Relaxed crystal structures

Pt4CuSb3 (P4/mmm), relaxed in r2SCAN+rVV10:
{"group": "P4/mmm", "cell": {"a": 3.953, "c": 11.087}, "sites": [["Pt", "4i", 0, 0.5, 0.1782], ["Cu", "1a", 0, 0, 0], ["Sb", "1c", 0.5, 0.5, 0], ["Sb", "2g", 0, 0, 0.3417]]}

Pt4CuSb3 (Pbam), relaxed in r2SCAN+rVV10:
{"group": "Pbam", "cell": {"a": 5.891, "b": 10.042, "c": 4.944}, "sites": [["Sb", "2a", 0, 0, 0], ["Sb", "4h", 0.3804, 0.1547, 0.5], ["Cu", "2c", 0, 0.5, 0], ["Pt", "4g", 0.3298, 0.2487, 0], ["Pt", "4h", 0.3062, 0.4178, 0.5]]}

Pt4CuIn3 (Pbam), no spin, relaxed in r2SCAN+rVV10:
{"group": "Pbam", "cell": {"a": 5.609, "b": 10.977, "c": 4.306}, "sites": [["In", "2a", 0, 0, 0], ["In", "4h", 0.3035, 0.1525, 0.5], ["Cu", "2c", 0, 0.5, 0], ["Pt", "4g", 0.0694, 0.2587, 0], ["Pt", "4h", 0.2811, 0.4072, 0.5]]}

Pt4CuSb3 (P1), relaxed in r2SCAN+rVV10:
{"group": "P1", "cell": {"a": 8.485, "b": 7.899, "c": 5.399, "alpha": 94.19, "beta": 84.38, "gamma": 124.34}, "sites": [["Pt", "1a", 0.012, 0, 0.005], ["Pt", "1a", 1.0175, 0.1144, 0.5315], ["Pt", "1a", 0.397, 0.6768, -0.0716], ["Pt", "1a", 0.3153, 0.7465, 0.4491], ["Pt", "1a", 0.8152, 0.4322, 1.1903], ["Pt", "1a", 0.7203, 0.4196, 0.7062], ["Sb", "1a", 0.4484, 0.1072, 0.2277], ["Sb", "1a", 0.0907, 0.374, 0.1924], ["Sb", "1a", 0.6702, 0.6482, 0.0978], ["Sb", "1a", 0.6743, 1.0489, 0.7017], ["Sb", "1a", 1.0108, 0.7728, 0.5639], ["Sb", "1a", 0.4019, 0.425, 0.595], ["Pt", "1a", 0.7021, 0.0048, 0.1984], ["Pt", "1a", 0.3475, 0.0786, 0.762], ["Cu", "1a", 0.1363, 0.7659, 0.0565], ["Cu", "1a", 0.0473, 0.4602, 0.7484]]}

PtSb (P63/mmc), no spin, relaxed in r2SCAN+rVV10:
{"group": "P6_3/mmc", "cell": {"a": 4.163, "c": 5.502}, "sites": [["Pt", "2a", 0, 0, 0], ["Sb", "2c", "1/3", "2/3", 0.25]]}

Pt4CuSb3 (C2/m), relaxed in r2SCAN+rVV10:
{"group": "C2/m", "cell": {"a": 133.726, "b": 4.127, "c": 5.441, "beta": 90.87}, "sites": [["Cu", "2a", 0, 0, 0], ["Cu", "2c", 0, 0, 0.5], ["Cu", "4i", 0.5083, 0, 0.1461], ["Pt", "4i", 0.5089, 0, 0.6565], ["Cu", "4i", 0.0174, 0, 0.8333], ["Pt", "4i", 0.0173, 0, 0.3251], ["Cu", "4i", 0.5269, 0, 0.5046], ["Pt", "4i", 0.5266, 0, 0.0041], ["Cu", "4i", 0.0354, 0, 0.2132], ["Pt", "4i", 0.536, 0.5, 0.7067], ["Pt", "4i", 0.5459, 0, 0.4286], ["Pt", "4i", 0.5468, 0, 0.9275], ["Pt", "4i", 0.0728, 0, 0.4358], ["Pt", "4i", 0.073, 0, 0.9353], ["Pt", "4i", 0.6002, 0, 0.4429], ["Pt", "4i", 0.6, 0, 0.943], ["Pt", "4i", 0.1273, 0, 0.4534], ["Pt", "4i", 0.1273, 0, 0.9533], ["Pt", "4i", 0.6546, 0, 0.4645], ["Pt", "4i", 0.6546, 0, 0.9644], ["Pt", "4i", 0.1819, 0, 0.4747], ["Pt", "4i", 0.1819, 0, 0.9747], ["Pt", "4i", 0.7091, 0, 0.4849], ["Pt", "4i", 0.7091, 0, 0.9849], ["Pt", "4i", 0.2364, 0, 0.4949], ["Pt", "4i", 0.2364, 0, 0.9949], ["Sb", "4i", 0.0548, 0, 0.1821], ["Sb", "4i", 0.5821, 0, 0.1885], ["Sb", "4i", 0.1093, 0, 0.1956], ["Sb", "4i", 0.6365, 0, 0.2069], ["Sb", "4i", 0.1638, 0, 0.218], ["Sb", "4i", 0.691, 0, 0.2282], ["Sb", "4i", 0.2183, 0, 0.2382], ["Sb", "4i", 0.7456, 0, 0.2485], ["Sb", "4i", 0.5635, 0, 0.6794], ["Sb", "4i", 0.0909, 0, 0.6893], ["Sb", "4i", 0.6181, 0, 0.6999], ["Sb", "4i", 0.1454, 0, 0.711], ["Sb", "4i", 0.6727, 0, 0.7214], ["Sb", "4i", 0.1999, 0, 0.7315], ["Sb", "4i", 0.7272, 0, 0.7415]]}

Pt4CuSb3 (P63/mmc), relaxed in r2SCAN+rVV10:
{"group": "P6_3/mmc", "cell": {"a": 4.177, "c": 19.868}, "sites": [["Cu", "2a", 0, 0, 0], ["Pt", "4f", "1/3", "2/3", 0.0437], ["Sb", "4f", "1/3", "2/3", 0.6062], ["Pt", "4f", "1/3", "2/3", 0.1819], ["Sb", "2b", 0, 0, 0.25]]}

Pt4CuSb3 (R-3m), relaxed in r2SCAN+rVV10:
{"group": "R-3m", "cell": {"a": 4.173, "c": 239.337}, "sites": [["Pt", "3a", 0, 0, 0], ["Pt", "3b", 0, 0, 0.5], ["Cu", "6c", 0, 0, 0.6702], ["Pt", "6c", 0, 0, 0.3406], ["Cu", "6c", 0, 0, 0.0109], ["Pt", "6c", 0, 0, 0.6811], ["Cu", "6c", 0, 0, 0.3515], ["Pt", "6c", 0, 0, 0.0218], ["Cu", "6c", 0, 0, 0.6918], ["Pt", "6c", 0, 0, 0.3624], ["Pt", "6c", 0, 0, 0.3739], ["Pt", "6c", 0, 0, 0.3852], ["Pt", "6c", 0, 0, 0.3967], ["Pt", "6c", 0, 0, 0.4082], ["Pt", "6c", 0, 0, 0.4197], ["Pt", "6c", 0, 0, 0.4311], ["Pt", "6c", 0, 0, 0.4426], ["Pt", "6c", 0, 0, 0.4541], ["Pt", "6c", 0, 0, 0.4656], ["Pt", "6c", 0, 0, 0.477], ["Pt", "6c", 0, 0, 0.4885], ["Sb", "6c", 0, 0, 0.034], ["Sb", "6c", 0, 0, 0.7128], ["Sb", "6c", 0, 0, 0.0576], ["Sb", "6c", 0, 0, 0.7358], ["Sb", "6c", 0, 0, 0.0806], ["Sb", "6c", 0, 0, 0.7587], ["Sb", "6c", 0, 0, 0.1036], ["Sb", "6c", 0, 0, 0.7817], ["Sb", "6c", 0, 0, 0.1265], ["Sb", "6c", 0, 0, 0.8046], ["Sb", "6c", 0, 0, 0.1495], ["Sb", "6c", 0, 0, 0.8276]]}

Pt4CuSb3 (Ibam), relaxed in r2SCAN+rVV10:
{"group": "Ibam", "cell": {"a": 18.657, "b": 11.888, "c": 5.328}, "sites": [["Cu", "4a", 0, 0, 0.25], ["Cu", "4b", 0.5, 0, 0.25], ["Pt", "8f", 0.3479, 0, 0.25], ["Pt", "8j", 0.2242, 0.1187, 0], ["Pt", "8j", 0.5516, 0.1583, 0], ["Pt", "8j", 0.8738, 0.0956, 0], ["Sb", "8j", 0.0868, 0.1313, 0], ["Sb", "8j", 0.4094, 0.1801, 0], ["Sb", "8j", 0.7369, 0.1505, 0]]}

Pt4CuSb3 (P63/mmc), relaxed in r2SCAN+rVV10:
{"group": "P6_3/mmc", "cell": {"a": 8.077, "c": 5.466}, "sites": [["Pt", "2a", 0, 0, 0], ["Pt", "6g", 0.5, 0, 0], ["Cu", "2c", "1/3", "2/3", 0.25], ["Sb", "6h", 0.8295, 0.659, 0.25]]}

Pt4CuSb3 (Cmcm), relaxed in r2SCAN+rVV10:
{"group": "Cmcm", "cell": {"a": 7.914, "b": 14.183, "c": 5.479}, "sites": [["Pt", "8e", 0.2392, 0, 0], ["Pt", "8f", 0, 0.2516, 0.0062], ["Cu", "4c", 0, 0.0876, 0.25], ["Sb", "4c", 0, 0.5823, 0.25], ["Sb", "8g", 0.239, 0.838, 0.25]]}

Pt4CuSb3 (P6/mmm), relaxed in r2SCAN+rVV10:
{"group": "P6/mmm", "cell": {"a": 11.249, "c": 4.415}, "sites": [["Sb", "1a", 0, 0, 0], ["Cu", "3f", 0.5, 0, 0], ["Pt", "6j", 0.2599, 0, 0], ["Pt", "6l", 0.2515, 0.503, 0], ["Sb", "2d", "1/3", "2/3", 0.5], ["Sb", "6m", 0.1687, 0.3374, 0.5]]}

Pt4CuSb3 (C2), relaxed in r2SCAN+rVV10:
{"group": "C2", "cell": {"a": 11.762, "b": 6.655, "c": 8.077, "beta": 92.3}, "sites": [["Pt", "4c", 0.0454, 0, 0.3263], ["Pt", "4c", 0.1212, 0.4972, 0.9951], ["Pt", "4c", 0.1724, 0.6398, 0.322], ["Pt", "4c", 0.2046, 0.5079, 0.662], ["Cu", "2a", 0, 0.1285, 0], ["Cu", "2b", 0, 0.6427, 0.5], ["Sb", "4c", 0.0043, 0.3753, 0.2626], ["Sb", "4c", 0.1698, 0.8855, 0.0631], ["Sb", "4c", 0.1664, 0.8934, 0.6054]]}

Pt4CuSb3 (R-3m), no spin, relaxed in r2SCAN+rVV10:
{"group": "R-3m", "cell": {"a": 4.156, "c": 60.21}, "sites": [["Pt", "3a", 0, 0, 0], ["Pt", "3b", 0, 0, 0.5], ["Cu", "6c", 0, 0, 0.6802], ["Pt", "6c", 0, 0, 0.3631], ["Pt", "6c", 0, 0, 0.4089], ["Pt", "6c", 0, 0, 0.4542], ["Sb", "6c", 0, 0, 0.0502], ["Sb", "6c", 0, 0, 0.7645], ["Sb", "6c", 0, 0, 0.1438]]}

Pt4CuSb3 (P63/mmc), relaxed in r2SCAN+rVV10:
{"group": "P6_3/mmc", "cell": {"a": 4.168, "c": 59.854}, "sites": [["Cu", "2a", 0, 0, 0], ["Pt", "4f", "1/3", "2/3", 0.015], ["Cu", "4f", "1/3", "2/3", 0.5282], ["Pt", "4e", 0, 0, 0.0437], ["Pt", "4e", 0, 0, 0.0894], ["Pt", "4e", 0, 0, 0.135], ["Pt", "4e", 0, 0, 0.1811], ["Pt", "4e", 0, 0, 0.2271], ["Sb", "4f", "1/3", "2/3", 0.0643], ["Sb", "4f", "1/3", "2/3", 0.6121], ["Sb", "4f", "1/3", "2/3", 0.1581], ["Sb", "4f", "1/3", "2/3", 0.704], ["Sb", "2c", "1/3", "2/3", 0.25]]}

Pt4CuSb3 (Cmcm), relaxed in r2SCAN+rVV10:
{"group": "Cmcm", "cell": {"a": 4.068, "b": 12.908, "c": 11.679}, "sites": [["Pt", "4a", 0, 0, 0], ["Pt", "4c", 0, 0.3648, 0.25], ["Pt", "8f", 0, 0.1768, 0.1278], ["Cu", "4c", 0, 0.7363, 0.25], ["Sb", "4c", 0, 0.9963, 0.25], ["Sb", "8f", 0, 0.3609, 0.0187]]}
